Relaxed structures from a DFT study of the Σ5 (430)/(100)[001] asymmetric tilt grain boundary in CsCl-type RuAl

They can include metastable forms and reference structures, such as a clean host or a free molecule. Learned potentials proposed many of the starting structures, and made any amorphous part.

One form of the boundary (44 Al and 44 Ru atoms), relaxed in r2SCAN:
88
Lattice="2.983 0 0 0 14.9152 0.0044 0 -1.5324 26.7854" pbc="T T T"
Al 1.492 7.458 0
Ru 0 9.529 0.444
Al 1.492 11.628 0.671
Ru 0 13.705 0.985
Al 1.492 0.898 1.105
Ru 0 2.975 1.402
Al 1.492 5.097 1.608
Ru 0 7.183 2.097
Al 1.492 9.245 2.6
Ru 0 11.344 2.763
Al 1.492 13.392 3.141
Ru 0 0.571 3.203
Al 1.492 2.643 3.468
Ru 0 4.769 3.652
Al 1.492 6.898 4.154
Al 1.492 11.08 4.749
Ru 0 8.984 4.796
Al 1.492 0.347 5.177
Ru 0 13.153 5.437
Ru 0 2.357 5.645
Al 1.492 4.375 5.569
Ru 0 6.362 6.158
Al 1.492 8.321 6.976
Ru 1.492 11.014 7.208
Al 1.492 13.903 7.445
Al 1.492 2.206 7.599
Al 1.492 5.462 7.893
Ru 0 0.625 8.802
Ru 0 9.636 8.839
Ru 0 12.466 8.798
Ru 0 3.75 8.897
Ru 0 7.038 9.017
Al 1.492 2.167 10.367
Al 1.492 11.132 10.411
Al 1.492 14.097 10.359
Al 1.492 5.262 10.485
Al 1.492 8.267 10.624
Ru 0 0.681 11.846
Ru 0 3.681 11.85
Ru 0 12.655 11.873
Ru 0 6.71 11.956
Ru 0 9.749 11.965
Al 1.492 2.162 13.327
Al 1.492 -0.762 13.393
Al 1.492 5.147 13.354
Al 1.492 8.244 13.432
Al 1.492 11.229 13.458
Ru 0 3.641 14.821
Ru 0 6.681 14.83
Ru 0 0.735 14.913
Ru 0 9.71 14.936
Ru 0 12.71 14.94
Al 1.492 5.123 16.162
Al 1.492 8.129 16.301
Al 1.492 -0.706 16.427
Al 1.492 2.258 16.375
Al 1.492 11.224 16.419
Ru 0 6.353 17.768
Ru 0 3.754 17.947
Ru 0 9.64 17.889
Ru 0 0.925 17.988
Ru 0 12.766 17.984
Al 1.492 7.928 18.892
Al 1.492 11.185 19.187
Al 1.492 -0.512 19.341
Ru 1.492 2.377 19.578
Al 1.492 5.07 19.81
Ru 0 7.029 20.628
Ru 0 11.033 21.141
Al 1.492 9.016 21.216
Ru 0 0.237 21.349
Al 1.492 13.044 21.609
Al 1.492 2.311 22.037
Ru 0 4.407 21.99
Al 1.492 6.493 22.631
Ru 0 8.622 23.134
Al 1.492 10.747 23.317
Al 1.492 -0.001 23.645
Ru 0 12.82 23.583
Ru 0 2.046 24.023
Al 1.492 4.145 24.186
Ru 0 6.208 24.689
Al 1.492 8.294 25.178
Ru 0 10.415 25.384
Al 1.492 12.493 25.681
Ru 0 -0.314 25.801
Al 1.492 1.763 26.115
Ru 0 3.861 26.342

One form of the boundary (100 Al and 100 Ru atoms), relaxed in r2SCAN:
200
Lattice="5.9661 0 0 0 14.9152 0.0022 2.983 6.0464 30.3809" pbc="T T T"
Al 0 7.458 0
Al 2.983 7.458 0
Ru 1.492 9.549 0.357
Ru 4.474 9.549 0.357
Al 2.983 11.639 0.631
Al 5.966 11.637 0.637
Ru 1.491 13.718 0.956
Ru 4.475 13.718 0.956
Al 2.983 0.911 1.118
Al 5.966 0.91 1.119
Ru 1.49 2.979 1.468
Ru 4.476 2.979 1.468
Al 2.983 5.075 1.722
Al 5.966 5.075 1.722
Ru 1.49 7.161 2.068
Ru 4.476 7.161 2.068
Al 2.983 9.246 2.455
Al 5.966 9.248 2.46
Ru 1.494 11.341 2.737
Ru 4.472 11.341 2.737
Al 2.983 13.404 3.069
Al 5.966 13.401 3.073
Ru 1.491 15.528 3.202
Ru 4.475 15.528 3.202
Al 2.983 2.675 3.606
Al 5.966 2.674 3.61
Ru 1.491 4.747 3.795
Ru 4.475 4.747 3.795
Al 2.983 6.853 4.12
Al 5.966 6.86 4.123
Ru 1.497 8.936 4.545
Ru 4.469 8.936 4.545
Al 2.983 11.045 4.807
Al 5.966 11.048 4.797
Al 2.983 15.26 5.144
Al 5.966 15.258 5.148
Ru 1.494 13.166 5.23
Ru 4.472 13.166 5.23
Al 2.983 4.482 5.767
Al 5.966 4.484 5.769
Ru 1.493 2.356 5.87
Ru 4.473 2.356 5.87
Ru 1.492 6.504 6.206
Ru 4.474 6.504 6.206
Al 5.966 8.551 6.642
Al 2.983 8.544 6.688
Ru 1.514 10.596 6.942
Ru 4.452 10.596 6.942
Al 2.983 12.571 7.229
Al 5.966 12.575 7.194
Ru 2.983 15.048 7.55
Ru 5.966 15.04 7.562
Al 2.983 2.866 7.884
Al 5.966 2.864 7.881
Al 2.983 6.217 8.104
Al 5.966 6.222 8.1
Ru 1.505 8.123 8.895
Ru 4.461 8.123 8.895
Al 5.966 10.3 8.85
Ru 2.983 10.562 9.101
Ru 1.502 13.446 9.124
Ru 4.464 13.446 9.124
Ru 1.49 4.543 9.153
Ru 4.476 4.543 9.153
Ru 1.49 16.324 9.234
Ru 4.476 16.324 9.234
Al 2.983 3.044 10.728
Al 5.966 3.043 10.725
Al 2.983 6.007 10.748
Al 5.966 6.013 10.744
Al 2.983 14.91 10.746
Al 5.966 14.899 10.736
Al 5.966 8.835 10.914
Al 2.983 8.865 10.861
Al 5.966 12.12 10.873
Al 2.983 12.156 10.894
Ru 1.503 10.491 12.127
Ru 4.463 10.491 12.127
Ru 1.49 4.515 12.18
Ru 4.476 4.515 12.18
Ru 1.499 7.447 12.226
Ru 4.467 7.447 12.226
Ru 1.49 16.44 12.176
Ru 4.476 16.44 12.176
Ru 1.485 13.515 12.281
Ru 4.481 13.515 12.281
Al 2.983 3.014 13.659
Al 5.966 3.013 13.662
Al 2.983 5.963 13.728
Al 5.966 5.97 13.724
Al 2.983 9.014 13.693
Al 5.966 9.019 13.691
Al 5.966 11.946 13.707
Al 2.983 11.958 13.714
Al 2.983 15.007 13.751
Al 5.966 15.01 13.752
Ru 1.49 4.473 15.177
Ru 4.476 4.473 15.177
Ru 1.492 7.5 15.178
Ru 4.474 7.5 15.178
Ru 1.492 10.483 15.19
Ru 4.475 10.483 15.19
Ru 4.475 13.466 15.202
Ru 7.457 13.466 15.202
Ru 1.493 16.493 15.204
Ru 4.473 16.493 15.204
Al 2.983 5.956 16.628
Al 5.966 5.959 16.629
Al 2.983 9.02 16.673
Al 5.966 9.008 16.666
Al 2.983 11.948 16.689
Al 5.966 11.952 16.687
Al 2.983 14.996 16.656
Al 5.966 15.003 16.652
Al 2.983 17.953 16.718
Al 5.966 17.952 16.721
Ru 4.468 7.451 18.099
Ru 7.464 7.451 18.099
Ru 4.473 4.526 18.204
Ru 7.459 4.526 18.204
Ru 4.482 13.519 18.154
Ru 7.45 13.519 18.154
Ru 4.473 16.451 18.2
Ru 7.459 16.451 18.2
Ru 4.486 10.475 18.253
Ru 7.446 10.475 18.253
Al 2.983 8.846 19.507
Al 5.966 8.81 19.486
Al 2.983 12.131 19.466
Al 5.966 12.101 19.519
Al 2.983 6.067 19.644
Al 5.966 6.056 19.634
Al 2.983 14.953 19.636
Al 5.966 14.959 19.632
Al 2.983 17.923 19.655
Al 5.966 17.922 19.652
Ru 4.473 4.643 21.146
Ru 7.459 4.643 21.146
Ru 4.473 16.423 21.227
Ru 7.459 16.423 21.227
Ru 4.485 7.52 21.256
Ru 7.448 7.52 21.256
Ru 5.966 10.405 21.279
Al 2.983 10.667 21.53
Ru 4.488 12.843 21.485
Ru 7.444 12.843 21.485
Al 2.983 14.745 22.28
Al 5.966 14.749 22.276
Al 2.983 18.102 22.499
Al 5.966 18.1 22.497
Ru 2.983 5.926 22.818
Ru 5.966 5.918 22.83
Al 2.983 8.391 23.186
Al 5.966 8.395 23.151
Ru 4.497 10.37 23.438
Ru 7.435 10.37 23.438
Al 2.983 12.415 23.738
Al 5.966 12.422 23.692
Ru 4.475 14.463 24.174
Ru 7.457 14.463 24.174
Ru 4.476 18.61 24.51
Ru 7.456 18.61 24.51
Al 2.983 16.482 24.611
Al 5.966 16.484 24.613
Al 2.983 5.708 25.232
Al 5.966 5.707 25.236
Ru 4.477 7.8 25.15
Ru 7.455 7.8 25.15
Al 2.983 9.918 25.583
Al 5.966 9.921 25.573
Ru 4.48 12.03 25.835
Ru 7.452 12.03 25.835
Al 2.983 14.106 26.257
Al 5.966 14.113 26.26
Ru 4.474 16.219 26.585
Ru 7.458 16.219 26.585
Al 2.983 18.292 26.77
Al 5.966 18.291 26.774
Ru 4.474 5.438 27.178
Ru 7.458 5.438 27.178
Al 2.983 7.565 27.307
Al 5.966 7.562 27.311
Ru 4.477 9.625 27.643
Ru 7.455 9.625 27.643
Al 2.983 11.718 27.92
Al 5.966 11.72 27.925
Ru 4.473 13.805 28.312
Ru 7.459 13.805 28.312
Al 2.983 15.891 28.659
Al 5.966 15.891 28.658
Ru 4.473 17.987 28.912
Ru 7.459 17.987 28.912
Al 2.983 20.056 29.261
Al 5.966 20.055 29.262
Ru 4.474 7.248 29.424
Ru 7.458 7.248 29.424
Al 2.983 9.329 29.744
Al 5.966 9.327 29.749
Ru 4.475 11.417 30.023
Ru 7.457 11.417 30.023

One form of the boundary (44 Al and 44 Ru atoms), relaxed in r2SCAN:
88
Lattice="2.983 0 0 0 14.9152 -0.0038 0 -3.6516 26.7981" pbc="T T T"
Al 1.492 0 0
Ru 0 2.097 0.402
Al 1.492 4.174 0.699
Ru 0 6.249 1.015
Al 1.492 8.369 1.073
Ru 0 10.43 1.405
Al 1.492 12.539 1.653
Ru 0 -0.276 2.057
Al 1.492 1.794 2.505
Ru 0 3.878 2.832
Al 1.492 5.898 3.183
Ru 0 8.022 3.179
Al 1.492 10.116 3.493
Ru 0 12.212 3.718
Al 1.492 14.299 4.056
Ru 0 1.443 4.71
Al 1.492 3.534 4.821
Al 1.492 7.806 5.116
Ru 0 5.67 5.629
Al 1.492 11.9 5.645
Ru 0 9.813 5.672
Ru 0 14.047 6.109
Ru 1.492 1.288 6.969
Al 1.492 4.144 7.393
Al 1.492 6.951 7.541
Al 1.492 9.993 7.638
Al 1.492 13.252 7.868
Ru 0 2.57 8.786
Ru 0 -0.099 8.944
Ru 0 5.519 8.893
Ru 0 8.527 8.905
Ru 0 11.594 8.91
Al 1.492 4.087 10.406
Al 1.492 7.064 10.409
Al 1.492 10.074 10.425
Al 1.492 1.232 10.505
Al 1.492 13.134 10.485
Ru 0 -0.306 11.926
Ru 0 2.681 11.941
Ru 0 5.599 11.883
Ru 0 8.582 11.888
Ru 0 11.594 11.891
Al 1.492 1.171 13.433
Al 1.492 4.167 13.43
Al 1.492 7.09 13.367
Al 1.492 10.086 13.364
Al 1.492 13.086 13.395
Ru 0 -0.337 14.906
Ru 0 2.675 14.909
Ru 0 5.658 14.914
Ru 0 8.575 14.856
Ru 0 11.562 14.871
Al 1.492 -1.877 16.312
Al 1.492 10.025 16.292
Al 1.492 1.183 16.372
Al 1.492 4.193 16.388
Al 1.492 7.17 16.391
Ru 0 -0.337 17.887
Ru 0 2.729 17.892
Ru 0 5.737 17.905
Ru 0 11.355 17.853
Ru 0 8.687 18.011
Al 1.492 -1.996 18.929
Al 1.492 1.263 19.159
Al 1.492 4.306 19.257
Al 1.492 7.113 19.404
Ru 1.492 9.968 19.828
Ru 0 -2.79 20.688
Ru 0 1.444 21.126
Al 1.492 -0.643 21.152
Ru 0 5.587 21.168
Al 1.492 3.451 21.681
Al 1.492 7.722 21.976
Ru 0 9.814 22.087
Al 1.492 -3.042 22.741
Ru 0 -0.956 23.079
Al 1.492 1.141 23.305
Ru 0 3.235 23.618
Al 1.492 5.359 23.614
Ru 0 7.379 23.965
Al 1.492 9.463 24.292
Ru 0 11.533 24.741
Al 1.492 -1.282 25.144
Ru 0 0.826 25.392
Al 1.492 2.887 25.724
Ru 0 5.008 25.782
Al 1.492 7.082 26.098
Ru 0 9.16 26.395

One form of the boundary (49 Al and 49 Ru atoms), relaxed in r2SCAN:
98
Lattice="2.983 0 0 0 14.9152 -0.0009 0 5.7103 29.8588" pbc="T T T"
Al 0 7.458 0
Ru 1.492 9.54 0.404
Al 0 11.624 0.67
Ru 1.492 13.702 1.001
Al 0 0.914 1.071
Ru 1.492 2.977 1.426
Al 0 5.089 1.662
Ru 1.492 7.181 2.064
Al 0 9.247 2.547
Ru 1.492 11.325 2.782
Al 0 13.349 3.145
Ru 1.492 15.494 3.155
Al 0 2.656 3.529
Ru 1.492 4.743 3.728
Al 0 6.836 4.063
Ru 1.492 8.92 4.735
Al 0 11.004 4.792
Al 0 15.223 5.086
Ru 1.492 13.068 5.434
Ru 1.492 2.338 5.714
Al 0 4.459 5.671
Ru 1.492 6.58 6.118
Al 0 8.677 7.099
Al 0 11.993 7.364
Ru 0 14.838 7.434
Al 0 2.656 7.705
Al 0 5.897 7.904
Ru 1.492 10.31 8.686
Ru 1.492 13.344 8.903
Ru 1.492 4.274 8.982
Ru 1.492 7.473 8.983
Ru 1.492 16.169 9.082
Al 0 11.738 10.345
Al 0 8.926 10.413
Al 0 5.863 10.518
Al 0 14.721 10.547
Al 0 2.859 10.562
Ru 1.492 7.381 11.924
Ru 1.492 10.334 11.911
Ru 1.492 13.225 11.915
Ru 1.492 4.364 11.973
Ru 1.492 16.256 11.988
Al 0 5.874 13.43
Al 0 8.846 13.423
Al 0 11.788 13.441
Al 0 14.735 13.436
Al 0 2.856 13.461
Ru 1.492 4.372 14.927
Ru 1.492 7.348 14.923
Ru 1.492 10.312 14.93
Ru 1.492 13.276 14.936
Ru 1.492 16.252 14.932
Al 0 5.889 16.424
Al 0 8.836 16.418
Al 0 11.777 16.436
Al 0 14.75 16.43
Al 0 17.768 16.398
Ru 1.492 4.368 17.872
Ru 1.492 7.399 17.944
Ru 1.492 10.29 17.948
Ru 1.492 13.243 17.935
Ru 1.492 16.26 17.886
Al 0 5.902 19.312
Al 0 14.761 19.341
Al 0 17.765 19.297
Al 0 11.698 19.447
Al 0 8.886 19.514
Ru 1.492 4.454 20.777
Ru 1.492 13.15 20.876
Ru 1.492 16.35 20.877
Ru 1.492 7.279 20.956
Ru 1.492 10.313 21.173
Al 0 14.727 21.955
Al 0 17.967 22.155
Ru 0 5.785 22.425
Al 0 8.631 22.495
Al 0 11.947 22.76
Ru 1.492 14.044 23.741
Ru 1.492 18.286 24.145
Al 0 16.165 24.188
Ru 1.492 7.556 24.425
Al 0 5.4 24.773
Al 0 9.62 25.067
Ru 1.492 11.703 25.124
Al 0 13.788 25.796
Ru 1.492 15.88 26.131
Al 0 17.968 26.33
Ru 1.492 5.13 26.704
Al 0 7.275 26.714
Ru 1.492 9.299 27.077
Al 0 11.376 27.312
Ru 1.492 13.443 27.795
Al 0 15.535 28.197
Ru 1.492 17.647 28.433
Al 0 19.71 28.788
Ru 1.492 6.922 28.858
Al 0 9 29.189
Ru 1.492 11.083 29.455

One form of the boundary (92 Al and 92 Ru atoms), relaxed in r2SCAN:
184
Lattice="5.9661 0 0 2.983 14.9152 0.0048 0 -6.7746 27.929" pbc="T T T"
Al 1.492 7.458 0
Al 4.475 7.458 0
Ru 2.982 9.538 0.229
Ru 5.967 9.538 0.229
Al 4.475 11.631 0.452
Al 7.458 11.635 0.452
Ru 2.986 13.72 0.822
Ru 5.963 13.72 0.822
Al 1.492 0.897 1.264
Al 4.475 0.895 1.266
Ru 2.986 2.996 1.612
Ru 5.963 2.996 1.612
Al 1.492 5.057 1.92
Al 4.475 5.055 1.921
Ru 2.979 7.17 2.079
Ru 5.97 7.17 2.079
Al 4.475 9.213 2.383
Al 7.458 9.214 2.384
Ru 2.985 11.293 2.524
Ru 5.964 11.293 2.524
Al 4.475 13.414 2.871
Al 7.458 13.411 2.866
Ru 2.984 0.567 3.353
Ru 5.965 0.567 3.353
Al 1.492 2.709 3.624
Al 4.475 2.714 3.655
Al 4.475 6.876 3.975
Al 7.458 6.905 4.016
Ru 2.974 4.8 4.168
Ru 5.975 4.8 4.168
Al 7.458 11.041 4.439
Al 4.475 11.055 4.448
Ru 3.001 8.898 4.812
Ru 5.948 8.898 4.812
Ru 2.979 13.061 4.953
Ru 5.97 13.061 4.953
Al 1.492 0.178 5.494
Al 4.475 0.211 5.508
Ru 2.946 2.212 5.71
Ru 6.003 2.212 5.71
Al 1.492 4.309 6.224
Al 4.475 4.255 6.249
Ru 7.458 6.953 6.435
Al 4.475 7.144 6.533
Al 7.458 9.842 6.706
Al 4.475 9.886 6.749
Al 4.475 12.852 6.842
Al 7.458 12.858 6.842
Ru 2.983 -0.296 7.743
Ru 5.966 -0.296 7.743
Ru 2.87 2.738 8.002
Ru 6.079 2.738 8.002
Ru 2.997 5.536 7.955
Ru 5.952 5.536 7.955
Ru 2.96 8.441 8.037
Ru 5.989 8.441 8.037
Ru 2.981 11.437 8.088
Ru 5.968 11.437 8.088
Al 1.492 1.061 9.415
Al 4.475 1.126 9.361
Al 1.492 -1.822 9.476
Al 4.475 -1.814 9.467
Al 4.475 7.016 9.539
Al 4.475 4.083 9.561
Al 1.492 4.169 9.599
Al 7.458 7.011 9.554
Al 4.475 9.981 9.597
Al 7.458 9.966 9.583
Ru 2.992 -0.363 10.908
Ru 5.957 -0.363 10.908
Ru 2.976 2.563 10.949
Ru 5.973 2.563 10.949
Ru 2.994 5.571 11.023
Ru 5.955 5.571 11.023
Ru 2.984 8.518 11.029
Ru 5.965 8.518 11.029
Ru 2.979 11.55 10.979
Ru 5.97 11.55 10.979
Al 1.492 -1.88 12.432
Al 4.475 -1.879 12.443
Al 4.475 1.089 12.449
Al 1.492 1.079 12.454
Al 1.492 4.073 12.477
Al 4.475 4.062 12.474
Al 4.475 7.06 12.53
Al 7.458 7.053 12.524
Al 4.475 10.048 12.48
Al 7.458 10.044 12.481
Ru 2.982 -0.411 13.927
Ru 5.967 -0.411 13.927
Ru 2.984 2.585 13.941
Ru 5.965 2.585 13.941
Ru 2.983 -3.383 13.966
Ru 5.966 -3.383 13.966
Ru 2.984 5.564 13.99
Ru 5.965 5.564 13.99
Ru 2.982 8.561 14.004
Ru 5.967 8.561 14.004
Al 1.492 1.096 15.407
Al 4.475 1.089 15.401
Al 1.492 -1.894 15.45
Al 4.475 -1.898 15.451
Al 4.475 4.088 15.457
Al 7.458 4.077 15.454
Al 4.475 7.061 15.482
Al 7.458 7.07 15.477
Al 4.475 10.029 15.488
Al 7.458 10.029 15.499
Ru 2.984 -0.369 16.902
Ru 5.965 -0.369 16.902
Ru 2.994 2.579 16.908
Ru 5.955 2.579 16.908
Ru 2.979 -3.401 16.952
Ru 5.97 -3.401 16.952
Ru 2.976 5.587 16.982
Ru 5.973 5.587 16.982
Ru 2.992 8.513 17.023
Ru 5.957 8.513 17.023
Al 1.492 -1.816 18.349
Al 4.475 -1.831 18.335
Al 7.458 3.98 18.332
Al 1.492 1.139 18.377
Al 4.475 1.134 18.392
Al 4.475 4.066 18.37
Al 7.458 7.089 18.516
Al 4.475 9.963 18.464
Al 7.458 9.972 18.455
Al 4.475 7.024 18.57
Ru 2.981 -3.287 19.843
Ru 5.968 -3.287 19.843
Ru 2.96 -0.292 19.894
Ru 5.989 -0.292 19.894
Ru 2.87 5.412 19.929
Ru 6.079 5.412 19.929
Ru 2.997 2.613 19.976
Ru 5.952 2.613 19.976
Ru 2.983 8.445 20.189
Ru 5.966 8.445 20.189
Al 1.492 -4.709 21.089
Al 4.475 -4.703 21.09
Al 1.492 -1.692 21.226
Al 4.475 -1.736 21.182
Al 4.475 1.005 21.398
Ru 1.492 1.197 21.496
Al 7.458 3.841 21.707
Al 4.475 3.895 21.682
Ru 2.946 5.937 22.221
Ru 6.003 5.937 22.221
Al 4.475 7.938 22.423
Al 7.458 7.972 22.437
Ru 2.979 -4.911 22.978
Ru 5.97 -4.911 22.978
Ru 3.001 -0.749 23.119
Ru 5.948 -0.749 23.119
Al 1.492 -2.891 23.492
Al 4.475 -2.906 23.483
Ru 2.974 3.35 23.763
Ru 5.975 3.35 23.763
Al 1.492 1.245 23.915
Al 4.475 1.274 23.956
Al 4.475 5.436 24.277
Al 7.458 5.441 24.307
Ru 2.984 7.583 24.578
Ru 5.965 7.583 24.578
Al 1.492 -5.261 25.065
Al 4.475 -5.264 25.06
Ru 2.985 -3.143 25.407
Ru 5.964 -3.143 25.407
Al 1.492 -1.065 25.547
Al 4.475 -1.063 25.548
Ru 2.979 0.979 25.853
Ru 5.97 0.979 25.853
Al 4.475 3.094 26.01
Al 7.458 3.092 26.011
Ru 2.986 5.153 26.319
Ru 5.963 5.153 26.319
Al 4.475 7.255 26.665
Al 7.458 7.252 26.668
Ru 2.986 -5.57 27.11
Ru 5.963 -5.57 27.11
Al 1.492 -3.486 27.479
Al 4.475 -3.482 27.479
Ru 2.982 -1.389 27.702
Ru 5.967 -1.389 27.702
